Relaxed structures from a DFT study of an N vacancy near the interface of pseudomorphic Al0.25Ga0.75N on GaN(0001)

They can include metastable forms and reference structures, such as a clean host or a free molecule. Learned potentials proposed many of the starting structures, and made any amorphous part.

A periodic cell (Al20Ga140N159, charge -1), relaxed in r2SCAN:
319
Lattice="12.7344 0 0 0 11.0283 0 0 0 25.7721" pbc="T T T"
N 3.166 1.848 0.672
N 6.351 1.848 0.711
N 9.537 1.84 0.658
N 12.72 1.85 0.708
N 1.572 4.604 0.708
N 4.754 4.603 0.714
N 7.932 4.606 0.7
N 11.124 4.607 0.703
N 3.165 7.362 0.715
N 6.347 7.362 0.665
N 9.53 7.372 0.701
N 12.726 7.366 0.66
N 1.58 10.121 0.718
N 4.757 10.116 0.715
N 7.944 10.118 0.71
N 11.129 10.121 0.712
Ga 4.753 0.93 1.346
Ga 7.949 0.932 1.341
Ga 11.127 0.935 1.348
Ga 9.524 3.675 1.319
Ga 12.716 3.687 1.347
Ga 1.569 6.441 1.349
Ga 4.761 6.445 1.346
Ga 7.936 6.448 1.334
Ga 11.131 6.458 1.321
Ga 6.351 9.194 1.343
Ga 12.72 9.196 1.347
Ga 1.577 0.935 1.355
Ga 3.159 3.681 1.353
Ga 6.345 3.685 1.351
Ga 3.166 9.197 1.361
Ga 9.537 9.206 1.353
N 1.565 0.941 3.309
N 4.753 0.927 3.297
N 7.942 0.933 3.292
N 11.133 0.942 3.301
N 3.145 3.687 3.306
N 6.333 3.686 3.296
N 9.504 3.676 3.258
N 12.698 3.697 3.287
N 1.566 6.433 3.302
N 4.751 6.445 3.298
N 7.935 6.45 3.284
N 11.122 6.476 3.26
N 3.161 9.195 3.31
N 6.349 9.199 3.295
N 9.537 9.218 3.3
N 12.717 9.205 3.298
Ga 3.163 1.849 3.95
Ga 6.348 1.848 3.938
Ga 9.537 1.851 3.937
Ga 4.741 4.604 3.941
Ga 7.929 4.609 3.923
Ga 11.088 4.628 3.869
Ga 6.344 7.362 3.94
Ga 9.529 7.376 3.925
Ga 12.716 7.365 3.94
Ga 1.571 10.127 3.946
Ga 4.755 10.116 3.943
Ga 7.94 10.125 3.938
Ga 12.713 1.881 3.975
Ga 1.542 4.595 3.974
Ga 3.153 7.353 3.953
Ga 11.132 10.135 3.95
N 11.008 4.677 5.765
N 3.176 1.84 5.894
N 6.354 1.845 5.89
N 9.546 1.849 5.885
N 12.724 1.915 5.933
N 1.514 4.572 5.931
N 4.734 4.599 5.888
N 7.903 4.615 5.87
N 3.145 7.341 5.907
N 6.338 7.362 5.889
N 9.511 7.401 5.873
N 12.722 7.363 5.888
N 1.577 10.126 5.894
N 4.756 10.107 5.895
N 7.941 10.129 5.889
N 11.142 10.147 5.906
Ga 1.573 0.944 6.546
Ga 4.765 0.919 6.533
Ga 7.956 0.937 6.53
Ga 3.14 3.677 6.543
Ga 6.332 3.686 6.53
Ga 9.501 3.699 6.491
Ga 4.75 6.433 6.534
Ga 7.939 6.45 6.518
Ga 11.101 6.471 6.492
Ga 3.161 9.184 6.539
Ga 6.356 9.198 6.53
Ga 9.544 9.227 6.533
Ga 12.727 9.199 6.537
Ga 11.163 0.968 6.569
Ga 1.554 6.397 6.571
Ga 12.536 3.793 6.654
N 9.514 3.679 8.442
N 11.117 6.479 8.443
N 1.664 0.859 8.483
N 4.816 0.886 8.485
N 7.996 0.925 8.482
N 11.262 1.013 8.522
N 3.252 3.638 8.48
N 6.381 3.673 8.483
N 1.557 6.286 8.524
N 4.778 6.418 8.486
N 7.959 6.448 8.471
N 3.188 9.128 8.494
N 0.017 9.171 8.488
N 6.383 9.186 8.482
N 9.579 9.234 8.488
Ga 11.234 4.551 8.841
Ga 3.229 1.808 9.118
Ga 6.397 1.833 9.114
Ga 9.605 1.857 9.104
Ga 4.791 4.583 9.124
Ga 7.971 4.606 9.107
Ga 0.003 7.311 9.107
Ga 3.15 7.27 9.124
Ga 6.365 7.349 9.114
Ga 9.555 7.374 9.107
Ga 1.609 10.078 9.125
Ga 4.779 10.077 9.118
Ga 7.973 10.12 9.118
Ga 11.195 10.163 9.118
Ga 0.227 2.008 9.2
Ga 1.543 4.308 9.199
N 11.205 4.563 10.941
N 3.213 1.82 11.082
N 6.391 1.826 11.074
N 9.575 1.828 11.062
N 4.802 4.582 11.085
N 7.989 4.592 11.066
N 0.02 7.34 11.065
N 3.2 7.332 11.081
N 6.381 7.342 11.07
N 9.567 7.338 11.065
N 1.611 10.09 11.086
N 4.794 10.095 11.077
N 7.973 10.103 11.076
N 11.163 10.101 11.075
N 0.029 1.796 11.162
N 1.641 4.589 11.16
Ga 11.168 6.389 11.65
Ga 1.626 0.894 11.736
Ga 4.8 0.906 11.712
Ga 7.987 0.917 11.704
Ga 11.161 0.906 11.715
Ga 0.026 3.659 11.7
Ga 3.219 3.655 11.736
Ga 6.399 3.667 11.697
Ga 9.608 3.677 11.65
Ga 1.607 6.422 11.717
Ga 4.792 6.419 11.713
Ga 7.976 6.426 11.701
Ga 0.014 9.172 11.707
Ga 3.202 9.17 11.7
Ga 6.386 9.178 11.709
Ga 9.573 9.178 11.69
N 9.577 3.637 13.638
N 6.389 3.667 13.649
N 11.188 6.432 13.638
N 9.566 9.18 13.643
N 1.649 0.92 13.698
N 4.766 0.925 13.678
N 8.008 0.93 13.67
N 11.121 0.924 13.685
N 3.211 3.624 13.698
N 0.011 3.669 13.661
N 1.575 6.449 13.687
N 4.822 6.441 13.678
N 7.942 6.443 13.666
N 0.012 9.144 13.674
N 6.383 9.145 13.673
N 3.201 9.178 13.653
Ga 0.015 1.828 14.278
Al 3.206 1.824 14.288
Ga 6.386 1.83 14.284
Al 9.568 1.837 14.262
Ga 1.608 4.586 14.279
Ga 4.798 4.586 14.291
Ga 7.985 4.585 14.268
Ga 11.158 4.587 14.279
Al 0.007 7.339 14.263
Ga 3.198 7.343 14.29
Al 6.383 7.343 14.271
Ga 9.571 7.338 14.266
Ga 1.607 10.092 14.29
Ga 4.791 10.098 14.287
Ga 7.977 10.102 14.279
Ga 11.155 10.1 14.284
N 3.198 1.829 16.182
N 9.56 1.838 16.163
N 0.011 1.867 16.244
N 6.379 1.868 16.245
N 1.572 4.571 16.245
N 7.941 4.571 16.235
N 11.181 4.573 16.242
N 0.004 7.344 16.164
N 6.378 7.347 16.169
N 9.562 7.381 16.233
N 4.755 10.084 16.247
N 8.001 10.087 16.241
N 11.12 10.085 16.245
N 4.821 4.573 16.25
N 3.195 7.382 16.25
N 1.632 10.081 16.251
Ga 1.606 0.915 16.845
Ga 4.782 0.915 16.85
Ga 7.977 0.919 16.841
Ga 11.145 0.919 16.839
Al 0.009 3.67 16.836
Ga 3.194 3.665 16.845
Al 6.38 3.671 16.84
Ga 9.56 3.666 16.843
Ga 1.592 6.43 16.841
Ga 4.792 6.432 16.847
Ga 7.965 6.43 16.838
Ga 11.155 6.431 16.843
Ga 0.007 9.175 16.844
Al 3.193 9.184 16.845
Ga 6.378 9.178 16.844
Al 9.559 9.183 16.836
N 0.003 3.674 18.732
N 6.373 3.674 18.734
N 3.188 9.188 18.738
N 9.553 9.187 18.731
N 1.628 0.935 18.806
N 4.748 0.935 18.808
N 7.997 0.936 18.802
N 11.112 0.936 18.801
N 3.188 3.636 18.806
N 9.554 3.636 18.803
N 7.93 6.45 18.8
N 1.561 6.451 18.803
N 4.812 6.45 18.806
N 11.178 6.451 18.803
N 0.003 9.149 18.804
N 6.371 9.15 18.804
Ga 0.003 1.843 19.405
Al 3.187 1.836 19.407
Ga 6.372 1.843 19.407
Al 9.554 1.837 19.404
Ga 1.589 4.59 19.405
Ga 4.785 4.59 19.407
Ga 7.957 4.591 19.406
Ga 11.152 4.59 19.405
Al 0.002 7.351 19.406
Ga 3.186 7.356 19.407
Al 6.371 7.351 19.405
Ga 9.553 7.357 19.405
Ga 1.6 10.104 19.408
Ga 4.774 10.104 19.41
Ga 7.968 10.104 19.405
Ga 11.139 10.104 19.404
N 3.181 1.84 21.296
N 9.548 1.84 21.294
N 6.364 7.354 21.295
N 12.732 7.355 21.295
N 6.364 1.878 21.366
N 12.732 1.878 21.364
N 1.556 4.578 21.364
N 4.805 4.578 21.366
N 7.922 4.578 21.365
N 11.172 4.578 21.364
N 3.181 7.392 21.366
N 9.547 7.393 21.364
N 1.622 10.092 21.367
N 4.739 10.092 21.369
N 7.988 10.092 21.364
N 11.107 10.092 21.363
Ga 1.595 0.925 21.972
Ga 4.765 0.925 21.973
Ga 7.961 0.925 21.97
Ga 11.133 0.925 21.968
Ga 3.179 3.67 21.971
Al 6.362 3.678 21.971
Ga 9.547 3.671 21.968
Al 12.73 3.678 21.97
Ga 1.582 6.439 21.97
Ga 4.777 6.439 21.972
Ga 7.948 6.44 21.969
Ga 11.146 6.44 21.969
Al 3.179 9.192 21.974
Ga 6.364 9.185 21.972
Al 9.547 9.194 21.969
Ga 12.731 9.186 21.971
N 1.618 0.945 23.928
N 4.729 0.945 23.929
N 7.983 0.945 23.924
N 11.099 0.945 23.922
N 3.172 3.64 23.927
N 9.539 3.641 23.924
N 6.353 3.681 23.862
N 12.724 3.682 23.861
N 1.548 6.459 23.924
N 4.799 6.458 23.928
N 7.912 6.461 23.922
N 11.168 6.462 23.924
N 3.173 9.196 23.867
N 6.357 9.156 23.927
N 9.542 9.2 23.86
N 12.726 9.158 23.926
Al 3.172 1.845 24.547
Ga 6.356 1.848 24.533
Al 9.541 1.841 24.536
Ga 12.725 1.848 24.532
Ga 1.577 4.599 24.532
Ga 4.765 4.598 24.536
Ga 7.941 4.6 24.526
Ga 11.135 4.6 24.528
Ga 3.172 7.362 24.537
Al 6.354 7.359 24.541
Ga 9.538 7.366 24.526
Al 12.727 7.361 24.538
Ga 1.586 10.115 24.539
Ga 4.76 10.113 24.537
Ga 7.953 10.113 24.533
Ga 11.13 10.115 24.534

A periodic cell (Al20Ga140N159, net moment 1 μB), relaxed in r2SCAN:
319
Lattice="12.7344 0 0 0 11.0283 0 0 0 25.7721" pbc="T T T"
N 3.185 1.832 0.665
N 6.366 1.833 0.714
N 9.546 1.832 0.664
N 12.733 1.828 0.709
N 1.589 4.584 0.712
N 4.775 4.585 0.716
N 7.956 4.585 0.716
N 11.142 4.584 0.711
N -0.001 7.339 0.669
N 3.181 7.342 0.715
N 6.366 7.343 0.669
N 9.55 7.342 0.715
N 1.593 10.095 0.707
N 4.772 10.1 0.712
N 7.959 10.1 0.712
N 11.138 10.095 0.706
Ga 1.6 0.909 1.326
Ga 4.769 0.913 1.338
Ga 7.962 0.913 1.337
Ga 11.13 0.909 1.325
Ga 3.18 3.663 1.342
Ga 9.55 3.662 1.341
Ga 12.733 3.666 1.344
Ga 1.585 6.423 1.343
Ga 4.779 6.426 1.341
Ga 7.952 6.426 1.341
Ga 11.146 6.423 1.342
Ga 3.183 9.179 1.348
Ga 6.365 9.175 1.338
Ga 9.548 9.179 1.347
Ga 12.733 9.173 1.332
Ga 6.365 3.668 1.355
N 1.603 0.9 3.277
N 4.773 0.91 3.294
N 7.958 0.91 3.294
N 11.127 0.9 3.276
N 3.176 3.666 3.302
N 6.365 3.668 3.308
N 9.554 3.666 3.3
N 12.732 3.655 3.295
N 1.587 6.413 3.303
N 4.776 6.42 3.298
N 7.954 6.42 3.298
N 11.144 6.413 3.301
N 3.185 9.173 3.299
N 6.365 9.177 3.295
N 9.546 9.173 3.298
N 12.733 9.174 3.287
Ga 3.182 1.828 3.933
Ga 6.365 1.827 3.934
Ga 9.548 1.828 3.933
Ga 12.732 1.805 3.891
Ga 1.577 4.573 3.948
Ga 4.769 4.583 3.942
Ga 7.961 4.583 3.941
Ga 11.152 4.574 3.945
Ga 3.181 7.335 3.933
Ga 6.365 7.341 3.938
Ga 9.55 7.336 3.933
Ga 12.733 7.34 3.935
Ga 1.592 10.093 3.923
Ga 4.774 10.099 3.931
Ga 7.957 10.099 3.931
Ga 11.139 10.093 3.923
N 12.732 1.757 5.825
N 3.182 1.834 5.887
N 6.365 1.831 5.889
N 9.549 1.833 5.886
N 1.555 4.563 5.921
N 4.763 4.582 5.901
N 7.966 4.582 5.9
N 11.171 4.565 5.916
N 3.179 7.332 5.888
N 6.366 7.343 5.893
N 9.552 7.332 5.887
N 12.733 7.342 5.886
N 1.596 10.084 5.877
N 4.773 10.102 5.887
N 7.958 10.101 5.887
N 11.135 10.084 5.876
Ga 1.599 0.892 6.502
Ga 4.773 0.914 6.524
Ga 7.958 0.914 6.523
Ga 11.131 0.891 6.502
Ga 3.162 3.669 6.545
Ga 6.365 3.67 6.531
Ga 9.567 3.669 6.543
Ga 1.582 6.418 6.527
Ga 4.772 6.424 6.528
Ga 7.959 6.424 6.528
Ga 11.149 6.418 6.525
Ga 3.184 9.174 6.523
Ga 6.366 9.185 6.525
Ga 9.547 9.174 6.523
Ga 12.733 9.181 6.517
Ga 12.727 3.555 6.569
N 1.599 0.921 8.456
N 4.77 0.938 8.479
N 7.962 0.937 8.478
N 11.13 0.916 8.456
N 3.105 3.706 8.502
N 6.366 3.69 8.489
N 9.627 3.705 8.5
N 4.773 6.439 8.482
N 7.96 6.437 8.482
N 1.591 6.468 8.476
N 11.145 6.463 8.474
N -0.001 9.207 8.471
N 3.184 9.201 8.48
N 6.366 9.199 8.48
N 9.547 9.196 8.479
Ga 12.73 1.899 8.985
Ga 6.366 1.848 9.118
Ga 3.171 1.858 9.111
Ga 9.561 1.856 9.11
Ga 4.747 4.604 9.121
Ga 7.986 4.603 9.12
Ga 0 7.377 9.115
Ga 3.188 7.363 9.12
Ga 6.367 7.357 9.116
Ga 9.546 7.359 9.12
Ga 1.587 10.119 9.113
Ga 4.775 10.124 9.114
Ga 7.958 10.123 9.114
Ga 11.143 10.116 9.113
Ga 1.47 4.647 9.162
Ga 11.268 4.641 9.156
N -0.001 1.883 10.99
N 6.367 1.846 11.073
N 3.185 1.853 11.063
N 9.548 1.852 11.062
N 1.602 4.618 11.115
N 4.772 4.608 11.074
N 7.962 4.608 11.073
N 11.135 4.616 11.109
N 0 7.371 11.07
N 3.183 7.366 11.075
N 6.367 7.363 11.068
N 9.551 7.365 11.075
N 1.587 10.13 11.067
N 4.778 10.123 11.07
N 7.956 10.123 11.07
N 11.146 10.129 11.067
Ga 1.581 0.948 11.68
Ga 4.772 0.932 11.709
Ga 7.961 0.931 11.709
Ga 11.151 0.948 11.68
Ga 0.001 3.695 11.709
Ga 3.188 3.685 11.717
Ga 6.367 3.688 11.697
Ga 9.547 3.685 11.714
Ga 4.775 6.446 11.713
Ga 7.958 6.446 11.713
Ga 1.59 6.46 11.726
Ga 11.144 6.458 11.723
Ga -0.001 9.207 11.711
Ga 3.182 9.209 11.698
Ga 6.367 9.2 11.709
Ga 9.551 9.208 11.698
N 1.616 0.953 13.649
N 11.117 0.953 13.649
N 6.367 3.687 13.645
N 3.182 9.204 13.645
N 9.55 9.203 13.645
N 4.743 0.947 13.669
N 7.99 0.947 13.668
N 3.186 3.65 13.676
N -0.001 3.684 13.653
N 9.548 3.65 13.674
N 1.56 6.467 13.681
N 4.805 6.462 13.672
N 7.928 6.462 13.672
N 11.174 6.466 13.679
N -0.001 9.168 13.669
N 6.366 9.165 13.669
Ga -0.001 1.848 14.287
Al 3.18 1.847 14.269
Ga 6.367 1.849 14.285
Al 9.553 1.847 14.268
Ga 1.593 4.606 14.287
Ga 4.776 4.605 14.289
Ga 7.957 4.605 14.288
Ga 11.141 4.606 14.287
Al -0.001 7.367 14.281
Ga 3.184 7.366 14.29
Al 6.367 7.362 14.275
Ga 9.549 7.366 14.29
Ga 1.591 10.126 14.279
Ga 4.775 10.12 14.286
Ga 7.958 10.12 14.286
Ga 11.142 10.126 14.279
N 3.181 1.843 16.164
N 9.552 1.843 16.164
N -0.001 1.88 16.243
N 6.367 1.881 16.241
N 1.56 4.585 16.244
N 4.806 4.585 16.245
N 7.927 4.584 16.244
N 11.173 4.585 16.244
N -0.001 7.362 16.173
N 3.184 7.396 16.245
N 6.367 7.359 16.168
N 9.549 7.396 16.245
N 1.622 10.101 16.238
N 4.744 10.098 16.242
N 7.989 10.099 16.242
N 11.11 10.101 16.238
Ga 1.597 0.929 16.848
Ga 4.768 0.929 16.846
Ga 7.965 0.93 16.845
Ga 11.136 0.929 16.848
Al -0.001 3.683 16.843
Ga 3.182 3.675 16.846
Al 6.366 3.682 16.844
Ga 9.55 3.675 16.846
Ga 1.585 6.444 16.848
Ga 4.781 6.444 16.849
Ga 7.952 6.443 16.849
Ga 11.147 6.444 16.848
Ga -0.001 9.193 16.846
Al 3.182 9.199 16.843
Ga 6.366 9.19 16.848
Al 9.55 9.198 16.842
N 6.366 3.679 18.735
N 12.733 3.679 18.734
N 3.182 9.194 18.734
N 9.55 9.194 18.734
N 1.624 0.942 18.805
N 4.741 0.941 18.803
N 7.991 0.942 18.803
N 11.108 0.941 18.804
N 3.183 3.64 18.803
N 9.55 3.64 18.803
N 1.558 6.455 18.805
N 4.808 6.456 18.805
N 7.925 6.455 18.805
N 11.174 6.456 18.805
N -0.001 9.156 18.803
N 6.366 9.155 18.804
Ga -0.001 1.848 19.409
Al 3.183 1.841 19.408
Ga 6.366 1.847 19.409
Al 9.55 1.841 19.408
Ga 1.585 4.594 19.409
Ga 4.78 4.595 19.409
Ga 7.952 4.594 19.409
Ga 11.147 4.594 19.409
Al -0.001 7.355 19.407
Ga 3.183 7.362 19.409
Al 6.366 7.355 19.409
Ga 9.55 7.362 19.409
Ga 1.596 10.109 19.41
Ga 4.769 10.109 19.409
Ga 7.964 10.109 19.409
Ga 11.136 10.109 19.41
N 3.183 1.837 21.297
N 9.549 1.837 21.297
N -0.001 7.351 21.296
N 6.366 7.351 21.298
N -0.001 1.875 21.367
N 6.366 1.875 21.367
N 1.558 4.575 21.367
N 4.807 4.575 21.367
N 7.925 4.575 21.367
N 11.174 4.575 21.367
N 3.183 7.389 21.367
N 9.549 7.389 21.367
N 1.624 10.089 21.367
N 4.741 10.089 21.367
N 7.99 10.089 21.367
N 11.108 10.089 21.367
Ga 1.597 0.922 21.971
Ga 4.768 0.921 21.971
Ga 7.964 0.921 21.971
Ga 11.134 0.921 21.971
Ga 3.183 3.668 21.971
Al 6.366 3.675 21.973
Ga 9.549 3.668 21.971
Al 12.733 3.675 21.972
Ga 1.584 6.436 21.971
Ga 4.781 6.435 21.973
Ga 7.951 6.435 21.973
Ga 11.148 6.436 21.971
Al 3.183 9.188 21.972
Ga 6.366 9.181 21.972
Al 9.549 9.188 21.972
Ga 12.733 9.18 21.971
N 1.626 0.934 23.928
N 4.74 0.934 23.928
N 7.991 0.934 23.928
N 11.105 0.933 23.927
N 3.183 3.631 23.928
N 9.549 3.631 23.928
N 6.365 3.671 23.866
N 12.733 3.671 23.865
N 1.556 6.448 23.928
N 4.809 6.448 23.93
N 7.923 6.448 23.93
N 11.176 6.448 23.928
N 6.366 9.144 23.929
N 12.733 9.143 23.927
N 3.183 9.183 23.865
N 9.548 9.184 23.865
Al 3.184 1.834 24.539
Ga 6.366 1.838 24.533
Al 9.548 1.834 24.538
Ga 12.733 1.836 24.529
Ga 1.587 4.587 24.531
Ga 4.778 4.587 24.534
Ga 7.954 4.587 24.534
Ga 11.144 4.587 24.531
Al -0.001 7.345 24.541
Ga 3.182 7.35 24.533
Al 6.366 7.346 24.542
Ga 9.549 7.35 24.533
Ga 1.595 10.1 24.527
Ga 4.771 10.102 24.531
Ga 7.961 10.102 24.531
Ga 11.137 10.099 24.527

A periodic cell (Al20Ga140N159, charge +1), relaxed in r2SCAN:
319
Lattice="12.7344 0 0 0 11.0283 0 0 0 25.7721" pbc="T T T"
N -0.001 1.841 0.718
N 3.182 1.839 0.671
N 6.366 1.84 0.714
N 9.55 1.839 0.671
N 1.589 4.595 0.718
N 4.776 4.595 0.715
N 7.956 4.595 0.715
N 11.143 4.595 0.718
N -0.001 7.352 0.672
N 3.182 7.354 0.715
N 6.366 7.352 0.669
N 9.55 7.354 0.715
N 1.592 10.109 0.716
N 4.772 10.108 0.714
N 7.959 10.108 0.714
N 11.139 10.109 0.716
Ga 1.596 0.922 1.333
Ga 4.77 0.921 1.333
Ga 7.962 0.921 1.333
Ga 11.135 0.922 1.333
Ga 3.184 3.671 1.333
Ga 6.366 3.676 1.345
Ga 9.548 3.671 1.333
Ga 12.733 3.677 1.343
Ga 1.586 6.437 1.333
Ga 4.78 6.437 1.334
Ga 7.952 6.437 1.334
Ga 11.146 6.437 1.333
Ga 3.183 9.191 1.345
Ga 6.366 9.185 1.333
Ga 9.549 9.191 1.345
Ga 12.733 9.186 1.333
N 1.592 0.921 3.298
N 4.772 0.92 3.293
N 7.959 0.92 3.293
N 11.14 0.921 3.298
N 3.182 3.675 3.299
N 6.366 3.676 3.302
N 9.55 3.675 3.299
N 12.733 3.677 3.309
N 1.589 6.434 3.299
N 4.776 6.435 3.295
N 7.956 6.435 3.295
N 11.143 6.434 3.299
N 3.182 9.191 3.302
N 6.366 9.188 3.293
N 9.55 9.191 3.302
N 12.733 9.189 3.295
Ga 3.186 1.837 3.928
Ga 6.366 1.837 3.925
Ga 9.546 1.837 3.928
Ga 12.733 1.835 3.915
Ga 1.594 4.598 3.916
Ga 4.776 4.598 3.926
Ga 7.956 4.597 3.926
Ga 11.138 4.598 3.915
Ga -0.001 7.355 3.928
Ga 3.185 7.353 3.926
Ga 6.366 7.354 3.929
Ga 9.547 7.353 3.926
Ga 1.591 10.109 3.925
Ga 4.776 10.11 3.925
Ga 7.956 10.11 3.925
Ga 11.141 10.109 3.925
N -0.001 1.842 5.901
N 3.184 1.839 5.887
N 6.366 1.838 5.885
N 9.549 1.838 5.887
N 1.589 4.595 5.902
N 4.772 4.596 5.888
N 7.96 4.596 5.888
N 11.144 4.595 5.902
N -0.001 7.355 5.888
N 3.181 7.352 5.888
N 6.366 7.352 5.887
N 9.552 7.351 5.887
N 1.59 10.113 5.887
N 4.774 10.109 5.885
N 7.958 10.109 5.885
N 11.143 10.113 5.887
Ga 1.6 0.917 6.516
Ga 4.778 0.916 6.518
Ga 7.954 0.916 6.518
Ga 11.132 0.917 6.517
Ga -0.001 3.677 6.455
Ga 3.191 3.671 6.517
Ga 6.366 3.675 6.518
Ga 9.541 3.671 6.517
Ga 1.59 6.444 6.517
Ga 4.775 6.435 6.519
Ga 7.957 6.435 6.519
Ga 11.142 6.444 6.517
Ga -0.001 9.196 6.518
Ga 3.183 9.192 6.518
Ga 6.366 9.19 6.52
Ga 9.548 9.192 6.518
N 1.583 0.941 8.473
N 4.772 0.919 8.475
N 7.96 0.919 8.475
N 11.149 0.94 8.474
N 3.164 3.674 8.474
N 6.366 3.676 8.478
N 9.568 3.675 8.474
N 1.577 6.42 8.474
N 4.771 6.434 8.475
N 7.961 6.433 8.475
N 11.155 6.419 8.474
N -0.001 9.194 8.475
N 3.174 9.193 8.478
N 6.366 9.191 8.475
N 9.558 9.191 8.478
Ga -0.001 1.837 9.121
Ga 3.189 1.836 9.118
Ga 6.366 1.835 9.117
Ga 9.543 1.836 9.118
Ga 1.597 4.599 9.121
Ga 4.775 4.602 9.118
Ga 7.957 4.601 9.118
Ga 11.135 4.599 9.121
Ga -0.001 7.36 9.119
Ga 3.185 7.352 9.118
Ga 6.366 7.354 9.114
Ga 9.547 7.351 9.118
Ga 1.585 10.112 9.119
Ga 4.776 10.109 9.116
Ga 7.956 10.108 9.116
Ga 11.146 10.111 9.119
N 3.184 1.839 11.063
N 6.366 1.836 11.068
N 9.549 1.839 11.063
N -0.001 1.85 11.058
N 1.583 4.593 11.058
N 4.769 4.598 11.067
N 7.963 4.598 11.067
N 11.149 4.593 11.058
N 3.179 7.35 11.067
N 9.553 7.349 11.067
N -0.001 7.357 11.063
N 6.366 7.352 11.063
N 1.587 10.117 11.068
N 4.776 10.111 11.068
N 7.956 10.111 11.068
N 11.146 10.117 11.068
Ga 1.599 0.922 11.714
Ga 4.776 0.918 11.715
Ga 7.956 0.918 11.715
Ga 11.134 0.922 11.714
Ga -0.001 3.679 11.719
Ga 3.187 3.671 11.713
Ga 6.366 3.676 11.702
Ga 9.545 3.671 11.713
Ga 1.587 6.442 11.714
Ga 4.776 6.437 11.714
Ga 7.956 6.436 11.714
Ga 11.145 6.442 11.714
Ga -0.001 9.195 11.717
Ga 3.183 9.193 11.702
Ga 6.366 9.189 11.713
Ga 9.549 9.193 11.702
N 6.366 3.678 13.643
N 12.733 3.679 13.649
N 3.181 9.192 13.644
N 9.551 9.192 13.644
N 1.619 0.941 13.665
N 4.742 0.939 13.668
N 7.99 0.939 13.668
N 11.113 0.941 13.665
N 3.18 3.644 13.665
N 9.552 3.644 13.665
N 1.559 6.45 13.665
N 4.805 6.453 13.668
N 7.927 6.453 13.668
N 11.173 6.451 13.665
N -0.001 9.156 13.668
N 6.366 9.157 13.668
Ga -0.001 1.839 14.296
Al 3.183 1.84 14.277
Ga 6.366 1.841 14.291
Al 9.55 1.84 14.277
Ga 1.592 4.598 14.296
Ga 4.775 4.598 14.291
Ga 7.957 4.598 14.291
Ga 11.14 4.598 14.296
Al -0.001 7.354 14.278
Ga 3.183 7.355 14.291
Al 6.366 7.355 14.277
Ga 9.549 7.355 14.291
Ga 1.591 10.111 14.292
Ga 4.774 10.111 14.291
Ga 7.958 10.111 14.291
Ga 11.141 10.111 14.292
N 3.182 1.841 16.167
N 9.551 1.841 16.167
N -0.001 1.876 16.244
N 6.366 1.876 16.243
N 1.56 4.579 16.244
N 4.805 4.579 16.242
N 7.927 4.579 16.242
N 11.172 4.58 16.244
N -0.001 7.354 16.167
N 3.182 7.39 16.242
N 6.366 7.354 16.168
N 9.55 7.39 16.242
N 1.621 10.094 16.242
N 4.743 10.093 16.243
N 7.989 10.093 16.243
N 11.111 10.094 16.242
Al 6.366 3.678 16.847
Al 12.733 3.678 16.85
Al 3.182 9.192 16.847
Al 9.549 9.192 16.847
Ga 1.597 0.925 16.854
Ga 4.768 0.924 16.852
Ga 7.964 0.925 16.852
Ga 11.134 0.925 16.854
Ga 3.183 3.671 16.853
Ga 9.549 3.671 16.853
Ga 1.584 6.439 16.854
Ga 4.78 6.439 16.852
Ga 7.952 6.439 16.852
Ga 11.148 6.439 16.854
Ga -0.001 9.185 16.852
Ga 6.366 9.185 16.852
N 6.366 3.678 18.736
N 12.733 3.678 18.738
N 3.182 9.192 18.737
N 9.55 9.192 18.737
N 1.623 0.94 18.807
N 4.741 0.94 18.806
N 7.991 0.94 18.806
N 11.108 0.94 18.807
N 3.182 3.639 18.807
N 9.549 3.639 18.807
N 1.557 6.454 18.807
N 4.807 6.454 18.806
N 7.925 6.454 18.806
N 11.174 6.454 18.807
N 6.366 9.154 18.806
N 12.733 9.154 18.806
Al 3.183 1.84 19.412
Ga 6.366 1.846 19.413
Al 9.549 1.84 19.412
Ga 12.733 1.846 19.414
Ga 1.585 4.593 19.414
Ga 4.78 4.594 19.413
Ga 7.952 4.593 19.413
Ga 11.147 4.594 19.414
Al -0.001 7.354 19.413
Ga 3.183 7.361 19.413
Al 6.366 7.354 19.411
Ga 9.549 7.361 19.413
Ga 1.596 10.107 19.413
Ga 4.768 10.107 19.413
Ga 7.963 10.108 19.413
Ga 11.135 10.107 19.413
N 3.182 1.839 21.301
N 9.55 1.839 21.301
N -0.001 7.353 21.301
N 6.366 7.353 21.3
N 6.366 1.877 21.37
N 12.733 1.877 21.371
N 1.557 4.577 21.371
N 4.807 4.577 21.37
N 7.925 4.577 21.37
N 11.174 4.577 21.371
N 3.182 7.391 21.37
N 9.55 7.391 21.37
N 1.623 10.091 21.371
N 4.741 10.091 21.37
N 7.991 10.091 21.37
N 11.108 10.091 21.371
Ga 1.597 0.924 21.974
Ga 4.768 0.924 21.973
Ga 7.964 0.924 21.973
Ga 11.135 0.924 21.974
Ga 3.182 3.67 21.974
Al 6.366 3.677 21.974
Ga 9.549 3.67 21.974
Al 12.733 3.677 21.976
Ga 1.584 6.438 21.974
Ga 4.78 6.438 21.973
Ga 7.951 6.438 21.973
Ga 11.148 6.438 21.974
Al 3.182 9.191 21.974
Ga 6.366 9.184 21.973
Al 9.549 9.191 21.974
Ga 12.733 9.184 21.974
N 1.625 0.94 23.933
N 4.739 0.94 23.931
N 7.993 0.94 23.931
N 11.107 0.94 23.933
N 3.182 3.637 23.933
N 9.55 3.637 23.933
N 6.366 3.677 23.868
N 12.733 3.677 23.87
N 1.556 6.454 23.933
N 4.809 6.454 23.931
N 7.923 6.454 23.931
N 11.176 6.454 23.933
N 3.182 9.191 23.868
N 6.366 9.151 23.931
N 9.55 9.191 23.868
N 12.733 9.151 23.933
Al 3.183 1.839 24.54
Ga 6.366 1.843 24.53
Al 9.549 1.839 24.54
Ga 12.733 1.843 24.531
Ga 1.587 4.594 24.531
Ga 4.778 4.594 24.53
Ga 7.954 4.594 24.53
Ga 11.145 4.594 24.531
Al -0.001 7.353 24.541
Ga 3.183 7.357 24.53
Al 6.366 7.353 24.539
Ga 9.549 7.357 24.53
Ga 1.594 10.108 24.53
Ga 4.771 10.108 24.53
Ga 7.961 10.108 24.53
Ga 11.137 10.108 24.53
